Relaxed structures: Fm-3m Ir(111) on Fm-3m Al(111)

1 cell of Ir(111) on 1 of Al(111), with [1-10] along [10-1]; the film is strained by +3.8% and +3.8% in the plane and −1.7% along its normal. The learned potential PET-MAD placed the film on the substrate, for up to three pairs of terminations. DFT then relaxed up to 6 Å on each side of the interface, with the rest of the substrate held and the rest of the film rigid, and the same atoms of each slab alone.

The interface (Al6Ir6), relaxed in r2SCAN+rVV10:
12
Lattice="2.8127 0 0 -1.4063 2.4359 0 0 0 38.4" pbc="T T F"
Al 1.405 0.803 7.085
Al 0.002 1.62 9.404
Al 0 0 11.7
Al 1.406 0.812 13.997
Al -0.01 1.63 16.295
Al 2.802 0.007 18.581
Ir 1.394 0.819 20.521
Ir -1.396 2.431 22.739
Ir 0.009 1.619 24.89
Ir 1.427 0.8 27.069
Ir -1.384 2.423 29.24
Ir 0.025 1.611 31.345

The slab of Fm-3m Al(111) alone (Al6), relaxed in r2SCAN+rVV10:
6
Lattice="2.8127 0 0 -1.4063 2.4359 0 0 0 25.6" pbc="T T F"
Al 1.405 0.803 7.035
Al 0.002 1.62 9.353
Al 0 0 11.649
Al 1.406 0.812 13.946
Al 0 1.628 16.245
Al 2.806 0.01 18.566

The strained slab of Fm-3m Ir(111) alone (Ir6), relaxed in r2SCAN+rVV10:
6
Lattice="2.8127 0 0 -1.4063 2.4359 0 0 0 24" pbc="T T F"
Ir 1.391 0.823 6.642
Ir -1.402 2.434 8.753
Ir 0.005 1.623 10.912
Ir 1.413 0.81 13.101
Ir -1.398 2.433 15.272
Ir 0.01 1.621 17.377
